Relaxed structures: HfSi on amorphous ZrO2

The learned potential PET-MAD made the oxide and the electrode by melting and quenching. DFT then relaxed the atoms toward forces of 0.1 eV/Å.

A periodic stack of oxide and electrode (Hf34O84Si33Zr42), relaxed in r2SCAN:
193
Lattice="10.5 0 0 0 10.5 0 0 0 25.8757" pbc="T T T"
O 0.013 9.443 0.111
Zr 1.648 2.639 0.221
Zr 1.579 8.355 0.199
Zr 9.292 0.516 0.367
Zr 6.958 2.973 0.541
O 3.03 4.235 0.499
Zr 9.404 5.707 0.651
O 3.319 6.736 0.803
O 5.417 9.627 0.918
O 0.617 6.729 1.071
O 2.905 1.368 1.218
O 5.94 7.014 1.206
O 0.51 4.108 1.335
O 5.506 1.712 1.541
O 0.304 1.452 1.611
O 5.539 4.34 1.598
O 8.14 4.396 1.551
O 2.66 9.26 1.633
O 8.18 9.586 1.629
O 8.129 1.655 1.872
Zr 2.085 5.428 1.874
O 8.586 6.883 2.073
Zr 4.292 8.04 2.21
Zr 6.571 0.087 2.494
Zr 6.894 5.823 2.742
Zr 1.952 0.463 2.821
Zr 9.636 2.636 3.051
Zr 4.965 3.049 3.285
O 3.105 4.272 3.268
Zr 9.032 8.463 3.293
O 2.583 7.064 3.356
O 5.408 9.182 3.445
O 0.34 9.57 3.464
O 5.105 6.671 3.622
O 9.607 4.462 3.743
O 6.212 1.529 3.98
O 3.465 1.7 4.045
O 0.92 1.933 4.066
O 6.436 4.263 4.111
O 2.906 9.728 4.131
O 7.707 9.713 4.233
O 7.614 7.096 4.335
O 10.311 7.224 4.364
O 8.93 1.804 4.753
Zr 3.612 5.965 4.946
Zr 1.486 8.318 4.855
Zr 2.21 3.292 5.08
O 1.621 5.322 5.152
Zr 6.082 8.131 5.181
O 4.251 3.956 5.438
Zr 9.933 5.47 5.418
Zr 7.283 0.832 5.611
Zr 3.624 0.251 5.772
O 3.372 7.839 5.896
O 5.567 10.127 5.869
O 0.267 3.389 6.116
O 5.394 6.317 6.093
O 1.507 10.116 6.135
Zr 0.022 1.219 6.196
Zr 6.18 4.353 6.367
O 8.107 5.065 6.54
O 2.696 1.951 6.554
O 8.873 10.474 6.559
O 6.595 2.308 6.854
Si 0.243 7.204 7.512
Hf 4.359 7.23 7.847
Hf 0.418 3.931 8.09
Si 2.673 5.192 8.102
Hf 1.627 9.564 8.167
Si 6.828 7.976 8.274
Hf 9.108 9.348 8.262
Hf 8.547 5.838 8.452
Hf 2.957 2.357 8.635
Si 4.246 10.164 8.638
Hf 6.021 1.924 8.846
Si 0.111 1.33 8.858
Si 4.896 4.405 8.889
Hf 0.814 6.528 10.045
Si 8.596 0.759 10.173
Si 3.479 6.217 10.187
Si 6.83 3.97 10.448
Si 0.373 9.278 10.416
Hf 6.337 9.586 10.469
Hf 9.383 3.364 10.568
Si 1.718 3.967 10.562
Hf 6.049 6.502 10.575
Si 8.584 7.997 10.562
Si 4.209 0.978 10.804
Hf 3.025 8.898 10.852
Hf 1.345 1.305 11.302
Hf 4.33 3.581 11.535
Si 9.085 5.928 11.523
Hf 6.794 1.641 11.966
Si 8.834 10.118 12.365
Si 4.947 8.19 12.518
Hf 0.178 7.982 12.709
Hf 2.997 6.128 12.783
Hf 0.521 4.432 12.947
Si 9.474 2.076 13.043
Hf 7.706 4.287 13.095
Hf 7.564 7.737 13.154
Hf 4.074 0.472 13.403
Si 5.5 5.797 13.403
Si 2.403 2.491 13.534
Si 2.688 8.672 13.526
Hf 0.799 0.201 14.174
Si 9.35 6.114 14.539
Hf 7.51 0.206 14.718
Hf 4.773 3.215 14.889
Si 2.138 4.298 15.173
Hf 1.3 6.972 15.231
Hf 4.952 8.149 15.171
Si 7.357 2.892 15.348
Si 9.745 8.767 15.292
Hf 9.917 3.52 15.565
Hf 6.901 5.654 15.706
Si 4.12 5.748 15.797
Si 5.013 0.486 15.904
Si 7.5 8.165 15.965
Si 2.862 9.54 15.996
Si 9.737 0.826 16.338
Hf 2.244 1.784 16.425
Si 1.08 4.946 17.311
Si 6.346 3.708 17.387
Hf 9.611 6.926 17.422
Hf 7.291 1.278 17.589
Hf 2.755 7.203 17.627
Si 8.638 9.512 17.582
Hf 0.852 9.622 17.737
Si 4.652 1.946 17.757
O 1.468 1.037 18.175
Hf 3.613 4.328 18.176
O 3.476 7.665 19.401
O 9.686 6.727 19.474
O 6.68 7.113 19.508
O 7.497 1.314 19.643
Zr 1.793 2.106 19.841
O 4.655 5.04 19.791
Zr 6.731 5.149 19.844
O 10.369 2.665 19.949
O 1.138 9.369 19.878
Zr 0.141 4.886 20.024
O 8.63 4.45 20.072
O 3.46 0.865 20.16
O 2.308 4.068 20.215
Zr 3.34 9.393 20.449
Zr 5.515 1.378 20.551
O 5.411 9.789 20.665
Zr 3.213 6.054 20.755
Zr 10.201 8.211 20.822
Zr 8.485 2.553 20.913
O 6.468 3.31 20.95
O 1.182 6.634 21.134
O 8.307 9.063 21.054
Zr 6.443 8.04 21.182
O 4.322 7.66 21.78
O 6.694 5.999 21.861
O 1.73 1.774 22.072
O 4.518 2.37 22.139
O 0.127 4.269 22.069
O 6.976 1.173 22.266
O 2.657 9.548 22.31
O 9.494 1.511 22.478
O 9.579 6.871 22.508
O 2.746 5.298 22.611
O 10.363 9.57 22.664
Zr 8.326 10.188 22.828
O 8.105 3.809 22.859
Zr 2.906 3.279 22.984
Zr 6.147 3.117 23.225
Zr 0.826 5.861 23.179
O 7.198 8.247 23.234
Zr 1.356 0.271 23.353
Zr 7.983 6.083 23.468
Zr 3.742 8.327 23.662
Zr 9.857 3.067 23.759
O 4.485 4.152 24.034
O 1.278 3.819 24.311
O 1.926 7.334 24.254
O 5.113 9.693 24.287
O 2.987 1.836 24.533
O 9.702 5.188 24.515
O 5.117 7.075 24.605
O 0.354 1.402 24.836
O 5.862 1.909 24.89
O 2.626 9.779 24.855
O 7.988 10.127 24.852
O 6.711 4.543 24.966
O 8.625 2.418 25.324
O 8.09 6.975 25.34
Zr 6.633 8.459 25.365
Zr 4.378 0.677 25.617
Zr 4.77 5.335 25.702

A periodic stack of oxide and electrode (Hf34O84Si33Zr42), relaxed in r2SCAN:
193
Lattice="10.5 0 0 0 10.5 0 0 0 26.1683" pbc="T T T"
Zr 3.833 0.123 0.033
O 10.297 5.477 0.006
O 10.322 8.527 0.067
Zr 7.808 1.847 0.312
Zr 3.527 3.509 0.438
O 7.211 3.817 0.832
O 7.194 10.184 0.772
O 5.811 6.816 0.946
O 4.695 9.06 0.969
O 1.647 2.884 1.08
O 9.597 2.783 1.244
Zr 9.737 6.903 1.207
O 2.14 0.047 1.294
O 4.531 1.694 1.362
O 2.215 7.64 1.459
O 3.856 5.057 1.714
O 10.277 0.106 2.047
Zr 4.105 7.317 2.052
O 7.541 1.683 2.396
O 8.691 5.545 2.358
O 8.283 8.065 2.458
Zr 8.231 10.026 2.576
Zr 0.599 2.11 2.653
Zr 1.495 9.03 2.659
Zr 7.926 3.724 2.862
O 0.121 7.465 3.193
Zr 5.489 1.46 3.26
O 5.8 3.502 3.288
O 3.324 8.742 3.477
O 2.429 3.145 3.555
O 6.459 10.187 3.607
Zr 3.968 4.578 3.716
O 9.768 3.151 3.843
O 5.033 6.454 3.853
O 2.464 5.887 4.019
Zr 8.653 6.7 4.113
O 1.022 1.085 4.369
O 3.925 0.951 4.488
O 8.935 10.207 4.587
O 7.915 4.791 4.689
O 1.229 9.007 5.01
O 6.639 1.76 5.223
Zr 1.416 6.924 5.212
O 7.412 7.782 5.273
Zr 2.518 2.376 5.447
O 10.104 5.984 5.377
Zr 3.285 9.699 5.427
O 4.194 3.563 5.546
O 5.25 9.221 5.639
Zr 5.495 7.208 5.677
Zr 7.038 10.269 5.666
Zr 9.651 3.931 5.785
Zr 10.484 0.068 5.913
O 1.292 3.928 6.233
O 3.247 7.522 6.15
O 2.149 0.648 6.54
O 9.898 1.917 6.524
Zr 6.036 3.292 6.587
O 5.68 5.449 6.724
O 8.674 10.234 7.118
O 8.14 3.687 7.173
Hf 8.524 1.734 8.13
Si 5.847 0.965 8.189
Hf 1.338 4.625 8.165
Hf 2.93 7.759 8.236
Hf 3.283 0.297 8.305
Si 0.189 7.107 8.337
Hf 8.284 8.701 8.532
Si 5.56 8.848 8.458
Hf 5.606 5.961 8.685
Hf 8.887 5.029 8.857
Si 0.819 9.414 9.098
Si 6.424 3.501 9.348
Si 2.378 2.53 9.504
Si 10.463 3.064 9.841
Si 3.046 5.418 9.978
Si 7.365 0.413 10.247
Si 4.043 9.391 10.398
Si 9.216 7.444 10.723
Hf 4.923 1.483 10.76
Si 4.926 4.308 10.945
Si 4.323 7.159 10.937
Hf 7.231 5.715 11.085
Hf 1.493 7.576 11.215
Hf 6.573 8.571 11.222
Hf 2.057 0.472 11.253
Hf 8.238 2.772 11.289
Hf 9.673 10.214 11.263
Hf 10.264 4.991 11.857
Si 0.263 2.251 12.248
Hf 2.728 3.572 12.215
Hf 3.772 8.997 13.046
Hf 6.953 0.449 13.122
Si 3.961 1.293 13.225
Hf 5.227 6.108 13.244
Si 0.99 9.27 13.208
Hf 8.709 7.856 13.314
Hf 5.879 3.216 13.354
Si 8.027 4.869 13.396
Si 0.43 6.542 13.971
Si 9.528 10.373 14.047
Si 6.171 8.569 14.068
Si 2.733 6.566 14.212
Si 0.957 4.045 14.337
Hf 9.138 2.522 14.441
Hf 1.605 1.148 14.491
Hf 3.545 4.154 15.294
Si 2.339 8.951 15.353
Hf 4.725 0.097 15.634
Si 6.755 1.973 15.581
Si 9.288 7.058 15.749
Hf 6.824 5.232 15.757
Hf 4.5 7.48 16.001
Hf 7.921 9.618 15.982
Si 10.232 0.709 16.54
Si 3.063 1.819 16.714
Hf 1.349 6.574 16.682
Si 9.312 4.807 16.887
Hf 0.893 3.175 17.068
Si 10.179 8.856 17.32
Si 6.399 0.663 17.57
Si 4.529 5.374 17.598
Hf 8.364 2.413 17.726
Si 5.894 8.897 17.687
Hf 2.08 10.07 17.684
Hf 5.134 2.892 17.858
Si 7.045 4.796 18.326
Hf 8.221 7.359 18.269
O 1.807 6.789 18.854
O 1.288 3.44 19.125
O 2.94 9.659 19.533
Zr 0.533 5.285 19.617
O 8.43 1.989 19.813
O 9.403 6.418 19.759
Zr 7.781 10.397 19.802
O 4.85 2.597 19.916
O 7.978 8.414 19.988
O 10.261 0.076 20.137
Zr 0.069 2.188 20.27
Zr 3.092 7.498 20.271
Zr 6.879 3.305 20.645
O 5.912 10.48 20.574
Zr 3.909 0.484 20.892
Zr 3.545 4.023 20.925
O 4.412 6.065 20.923
O 9.953 3.952 21.048
O 2.413 2.113 21.054
O 1.931 5.419 21.193
Zr 8.379 6.995 21.41
O 7.493 5.119 21.507
O 1.83 8.227 21.622
Zr 0.429 9.798 21.826
O 4.272 9.017 21.87
O 5.329 3.914 22.031
O 7.971 10.473 22.036
O 6.569 7.674 22.116
O 9.683 8.282 22.195
O 0.003 1.479 22.361
O 7.745 2.566 22.393
O 2.323 0.067 22.554
O 4.92 1.145 22.599
Zr 6.133 9.681 22.702
Zr 5.622 6.005 22.769
O 3.1 3.737 22.943
Zr 8.906 4.172 23.017
Zr 1.982 2.032 23.272
O 9.073 6.191 23.312
O 3.646 6.639 23.392
Zr 2.937 8.607 23.492
Zr 8.773 0.965 23.647
O 0.48 4.002 23.582
Zr 1.911 5.506 23.601
Zr 5.432 2.749 23.825
O 10.336 9.912 23.897
O 6.927 4.581 23.958
O 1.185 7.347 24.022
O 7.673 9.169 24.24
Zr 9.519 7.957 24.314
O 4.948 9.491 24.532
O 5.916 6.898 24.563
O 6.776 1.511 24.7
O 8.99 2.959 24.739
O 3.716 1.893 24.924
O 1.015 1.701 24.978
O 2.351 9.709 25.106
O 4.981 4.162 25.359
O 2.229 4.531 25.372
O 9.177 0.647 25.674
Zr 0.278 3.582 25.8
Zr 6.643 5.412 25.855
O 8.171 7.083 25.915
Zr 6.401 8.526 25.894
Zr 0.551 10.422 25.982

A periodic stack of oxide and electrode (Hf34O84Si33Zr42), relaxed in r2SCAN:
193
Lattice="10.5 0 0 0 10.5 0 0 0 26.4085" pbc="T T T"
Zr 3.885 8.305 0.04
Zr 1.896 5.42 0.079
O 0.681 0.59 0.21
Zr 7.818 2.566 0.225
Zr 2.06 2.057 0.55
O 4.94 6.594 0.63
O 8.509 0.576 0.691
O 6.019 1.575 0.677
O 6.323 4.165 0.781
O 6.762 8.988 1.188
O 7.848 6.542 1.307
O 2.477 7.013 1.274
O 0.306 5.666 1.528
O 2.389 3.916 1.576
O 9.458 8.84 1.613
O 3.62 1.23 1.671
Zr 4.736 3.364 1.666
Zr 5.538 0.003 2.026
Zr 10.075 0.392 2.006
O 8.625 2.887 2.097
Zr 8.969 5.013 2.148
O 4.06 8.966 2.178
Zr 0.599 7.593 2.367
O 1.144 1.763 2.49
O 1.174 9.599 2.556
Zr 7.709 8.004 2.837
Zr 4.021 6.856 2.907
O 4.223 4.844 2.99
O 5.733 2.329 3.061
O 6.024 6.934 3.187
Zr 2.667 0.342 3.348
O 9.466 6.916 3.363
O 6.978 9.872 3.438
Zr 1.671 3.73 3.566
O 10.199 3.913 3.703
O 1.986 7.219 3.832
O 9.434 0.83 3.896
O 7.619 4.659 3.894
O 4.568 0.213 4.134
O 3.013 2.345 4.144
Zr 8.484 2.686 4.254
Zr 4.985 2.343 4.944
Zr 6.297 5.869 4.958
O 4.237 6.623 5.021
O 7.398 7.828 5.099
O 1.752 10.346 5.14
O 6.896 1.504 5.251
O 1.954 4.729 5.286
Zr 6.651 9.932 5.447
Zr 2.244 6.585 5.717
Zr 10.291 0.394 5.912
O 5.631 4.085 5.884
O 9.574 2.397 5.983
O 5.082 9.314 6.398
O 8.598 9.688 6.383
O 3.985 1.497 6.56
O 0.288 7.407 6.561
Zr 3.224 10.057 6.618
O 7.517 5.801 6.688
Zr 8.752 7.506 6.784
O 2.802 7.886 7.252
Hf 6.562 4.366 7.835
Hf 9.441 2.546 8.032
Si 0.929 0.684 8.168
Hf 4.086 2.173 8.445
Hf 0.912 8.441 8.393
Si 6.85 1.773 8.598
Hf 8.587 10.088 8.588
Hf 3.921 7.649 9.059
Si 4.379 4.939 9.226
Si 6.827 8.18 9.278
Si 2.978 10.229 9.309
Si 8.281 4.358 9.994
Hf 5.527 0 10.167
Hf 9.269 7.069 10.316
Hf 0.414 4.181 10.448
Si 1.383 6.62 10.36
Si 3.004 3.412 10.557
Hf 1.288 1.345 10.672
Hf 8.658 1.716 10.814
Hf 5.715 3.13 10.876
Hf 6.384 6.119 10.943
Si 9.913 9.813 10.903
Si 4.713 8.317 11.591
Hf 1.931 8.955 11.588
Hf 3.478 5.811 11.688
Hf 7.463 9.076 11.976
Si 6.667 1.185 12.538
Si 0.143 2.938 12.73
Hf 8.123 3.827 12.817
Si 10.039 8.364 12.843
Si 8.34 6.588 13.001
Si 5.503 4.521 13.06
Hf 0.536 5.761 13.134
Si 1.579 0.854 13.275
Hf 2.827 3.278 13.277
Hf 4.281 10.442 13.319
Hf 9.313 0.528 13.606
Si 3.183 7.824 13.634
Hf 5.763 7.227 13.774
Si 6.705 10.001 14.446
Si 4.287 4.927 14.947
Hf 1.364 9.326 14.957
Hf 5.502 2.358 15.078
Hf 8.859 8.194 15.249
Si 2.913 1.233 15.274
Si 8.108 2.492 15.253
Si 1.959 4.879 15.438
Hf 7.149 5.292 15.405
Hf 0.227 2.638 15.452
Si 0.716 6.825 15.663
Hf 3.578 7.145 16.181
Si 6.381 7.921 16.217
Si 9.71 0.105 16.326
Si 5.263 4.339 17.148
Si 9.381 6.008 17.148
Si 1.482 0.686 17.173
Hf 7.03 10.491 17.159
Hf 2.717 3.186 17.402
Hf 7.756 3.46 17.708
Si 2.006 8.745 17.733
Si 5.259 1.941 17.839
Si 10.38 3.917 17.914
Si 9.992 8.202 17.923
Si 4.992 8.518 17.98
Hf 1.495 6.003 18.211
Hf 6.691 6.361 18.426
Hf 3.593 0.067 18.92
O 7.645 10.189 19.14
O 2.649 4.386 19.319
O 7.834 2.608 19.573
Zr 4.67 4.276 19.831
O 5.299 6.168 20.016
O 7.668 7.372 20.08
O 1.55 6.65 20.158
Zr 6.823 1.067 20.401
Zr 8.945 9.134 20.411
O 0.359 9.688 20.498
O 5.065 10.431 20.518
Zr 5.653 8.268 20.581
O 2.657 0.121 20.796
O 0.596 2.853 20.836
Zr 9.145 3.381 20.843
O 5.118 2.636 21.014
O 9.857 5.257 21.157
Zr 1.986 8.407 21.159
O 9.066 1.067 21.342
Zr 1.486 4.87 21.259
O 7.167 4.548 21.425
Zr 0.763 0.917 21.585
O 3.915 8.007 21.748
O 7.099 9.463 21.704
Zr 8.127 6.293 21.87
O 3.513 4.727 22.018
Zr 4.162 1.099 22.062
O 9.495 7.922 22.057
O 6.772 1.549 22.39
O 2.363 1.909 22.526
O 6.223 7.146 22.471
O 1.8 6.728 22.669
O 1.395 9.277 22.936
O 8.672 3.336 23.002
Zr 6.308 3.528 22.999
O 0.964 4.145 23.178
Zr 4.044 6.406 23.184
O 0.014 0.854 23.483
Zr 8.51 1.305 23.565
O 4.519 2.606 23.585
O 4.872 10.459 23.587
O 9.037 5.979 23.687
Zr 6.246 8.879 23.671
Zr 0.127 7.406 23.752
Zr 2.635 3.347 24.054
O 5.907 5.137 24.207
O 4.631 7.813 24.533
Zr 9.863 4.24 24.595
O 7.559 10.246 24.569
O 6.772 2.391 24.761
O 3.106 5.337 24.767
Zr 1.216 10.208 24.815
O 10.015 8.879 25.038
O 2.668 1.209 25.057
O 9.297 2.317 25.226
O 7.232 7.743 25.163
Zr 4.952 1.343 25.302
O 0.458 6.034 25.269
O 2.167 8.604 25.518
O 1.212 3.527 25.673
O 3.899 2.995 26.126
Zr 6.59 5.926 26.103
Zr 8.286 9.177 26.233
O 8.623 4.56 26.285
O 4.8 10.054 26.276

A periodic stack of oxide and electrode (Hf34O84Si33Zr42), relaxed in r2SCAN:
193
Lattice="10.5 0 0 0 10.5 0 0 0 27.0635" pbc="T T T"
O 4.553 2.434 0.187
Zr 7.01 5.666 0.411
Zr 3.489 7.349 0.469
O 2.569 0.367 0.606
O 4.856 8.926 0.646
Zr 8.812 9.121 0.608
Zr 9.844 3.975 0.708
O 8.499 2.222 0.869
O 1.115 2.664 0.936
O 5.113 6.196 1.047
O 1.855 8.313 1.131
Zr 6.423 2.244 1.248
O 0.74 5.17 1.347
O 7.298 7.709 1.315
O 10.454 10.466 1.306
O 9.818 7.781 1.717
O 6.276 4.206 1.839
O 5.312 0.672 1.896
O 8.454 5.275 1.933
O 3.243 3.965 2.014
O 7.871 10.111 2.063
Zr 1.026 6.78 2.524
Zr 5.925 9.267 2.455
Zr 1.895 10.062 2.464
O 3.189 6.847 2.604
Zr 9.258 1.157 2.744
O 9.8 3.213 2.835
Zr 4.527 5.235 2.845
Zr 1.519 3.131 3.072
Zr 8.351 7.154 3.14
O 7.287 2.018 3.224
O 3.002 1.605 3.252
O 3.835 9.425 3.363
O 0.69 0.917 3.494
Zr 7.693 4.037 3.552
O 6.245 7.716 3.745
O 1.416 8.564 3.783
O 1.715 5.023 3.878
O 10.17 6.581 4.02
O 5.63 4.085 4.136
O 6.112 10.29 4.409
Zr 4.086 0.693 4.616
O 7.815 5.744 4.6
O 8.583 8.529 4.574
Zr 3.263 7.754 4.718
O 9.101 1.05 4.765
O 4.195 6.007 4.772
O 1.013 2.98 5.12
Zr 7.191 1.315 5.436
O 7.821 3.359 5.538
O 2.503 0.273 5.697
Zr 0.606 1.025 5.716
O 5.187 2.039 5.678
Zr 6.785 8.379 5.708
Zr 10.207 7.753 5.774
Zr 1.334 4.888 5.885
O 1.746 7.035 5.883
Zr 4.932 4.239 6.05
O 4.613 8.649 6.119
O 10.32 9.717 6.296
O 7.484 10.125 6.547
O 3.089 4.397 6.595
Zr 7.976 5.061 6.679
O 10.065 5.687 6.725
O 6.04 5.876 6.759
O 8.307 7.385 6.828
Hf 9.045 10.13 7.944
Si 9.958 2.114 8.187
Hf 4.563 8.948 8.159
Si 6.102 3.284 8.524
Si 1.763 2.748 8.578
Hf 9.137 6.858 8.769
Hf 5.454 5.997 8.947
Si 0.358 8.701 9.101
Si 6.508 10.341 9.181
Si 7.755 4.661 9.5
Si 6.899 8.07 9.508
Si 2.42 4.864 9.803
Si 3.22 7.343 9.928
Hf 0.728 0.595 10.124
Hf 7.919 1.897 10.052
Hf 10.274 3.994 10.241
Si 3.097 9.758 10.296
Si 5.387 1.024 10.852
Si 2.107 2.732 11.011
Hf 0.598 6.885 10.974
Hf 5.072 3.651 11.103
Hf 8.662 9.33 11.152
Si 4.601 6.251 11.529
Hf 5.416 8.901 11.548
Hf 7.529 6.335 11.677
Si 7.909 3.605 12.205
Hf 3.256 0.854 12.494
Hf 10.438 2.016 12.615
Si 9.927 5.054 12.648
Si 0.386 9.698 12.639
Hf 2.673 8.152 12.656
Hf 2.278 4.848 12.75
Hf 6.425 1.206 13.389
Si 7.289 8.533 13.477
Si 4.472 3.205 13.719
Hf 5.014 6.859 13.989
Hf 9.843 7.388 13.981
Si 4.487 9.589 14.171
Si 2.078 2.372 14.415
Si 8.616 2.545 14.404
Hf 8.966 10.395 14.638
Hf 6.781 4.533 14.776
Si 1.971 6.728 14.787
Hf 0.257 4.173 15.08
Hf 1.501 9.907 15.068
Hf 4.308 1.389 15.727
Hf 3.312 4.471 15.884
Si 6.608 0.1 16.039
Si 9.022 5.714 16.224
Hf 7.386 7.95 16.227
Hf 3.666 8.214 16.442
Si 5.362 6.15 16.483
Si 9.956 8.842 16.477
Si 1.609 2.443 16.849
Hf 8.365 3.056 16.934
Si 5.614 3.813 17.226
Si 1.802 6.394 17.199
Si 2.579 0.18 17.445
Si 6.353 1.607 17.965
Hf 0.287 4.568 18.235
Si 9.479 7.186 18.192
Hf 7.36 5.551 18.381
Si 5.63 7.551 18.402
Hf 4.877 10.089 18.54
Hf 3.61 2.514 18.651
Hf 3.823 5.559 18.694
Hf 1.005 8.931 18.768
O 0.155 10.395 19.79
O 0.28 4.37 20.348
O 7.381 5.169 20.379
O 2.666 2.277 20.536
O 1.681 8.032 20.567
O 4.671 9.592 20.566
O 3.48 5.852 20.827
Zr 2.175 4.141 20.962
O 7.863 0.055 21.263
Zr 9.819 0.765 21.33
O 8.637 2.53 21.312
Zr 5.554 5.127 21.344
O 5.739 7.233 21.255
Zr 3.99 0.961 21.359
Zr 8.955 4.531 21.443
Zr 3.681 7.877 21.395
O 5.221 2.794 21.577
Zr 6.455 9.161 21.706
Zr 0.476 7.846 22.211
O 9.741 6.322 22.272
O 2.792 9.985 22.333
Zr 6.936 1.951 22.391
O 5.647 0.39 22.512
O 0.582 1.869 22.545
O 10.086 9.582 22.515
O 7.049 4.409 22.736
O 2.238 4.26 23.035
O 2.287 7.422 23.148
O 4.804 8.459 23.14
O 4.715 5.555 23.292
O 7.384 8.558 23.436
O 9.545 4.103 23.52
O 8.424 0.918 23.826
Zr 0.805 3.116 24.03
Zr 2.991 9.297 24.184
O 6.499 2.441 24.326
Zr 8.995 9.496 24.35
O 10.2 7.807 24.39
Zr 3.007 5.708 24.512
Zr 5.951 4.389 24.557
Zr 9.703 5.853 24.603
Zr 5.904 8.215 24.9
O 0.973 5.195 24.967
O 4.638 10.007 25.2
O 1.504 10.161 25.17
O 4.094 4.127 25.277
O 3.771 7.578 25.385
O 6.401 6.279 25.484
O 2.04 2.368 25.558
Zr 8.016 1.894 25.656
O 10 2.688 25.851
O 7.691 8.737 25.892
O 9.408 0.06 26.095
O 7.007 3.78 26.405
O 9.001 5.504 26.452
Zr 0.817 0.941 26.605
O 6.613 0.894 26.686
O 2.786 5.628 26.691
Zr 4.495 0.387 27.017
Zr 2.938 3.596 27.037
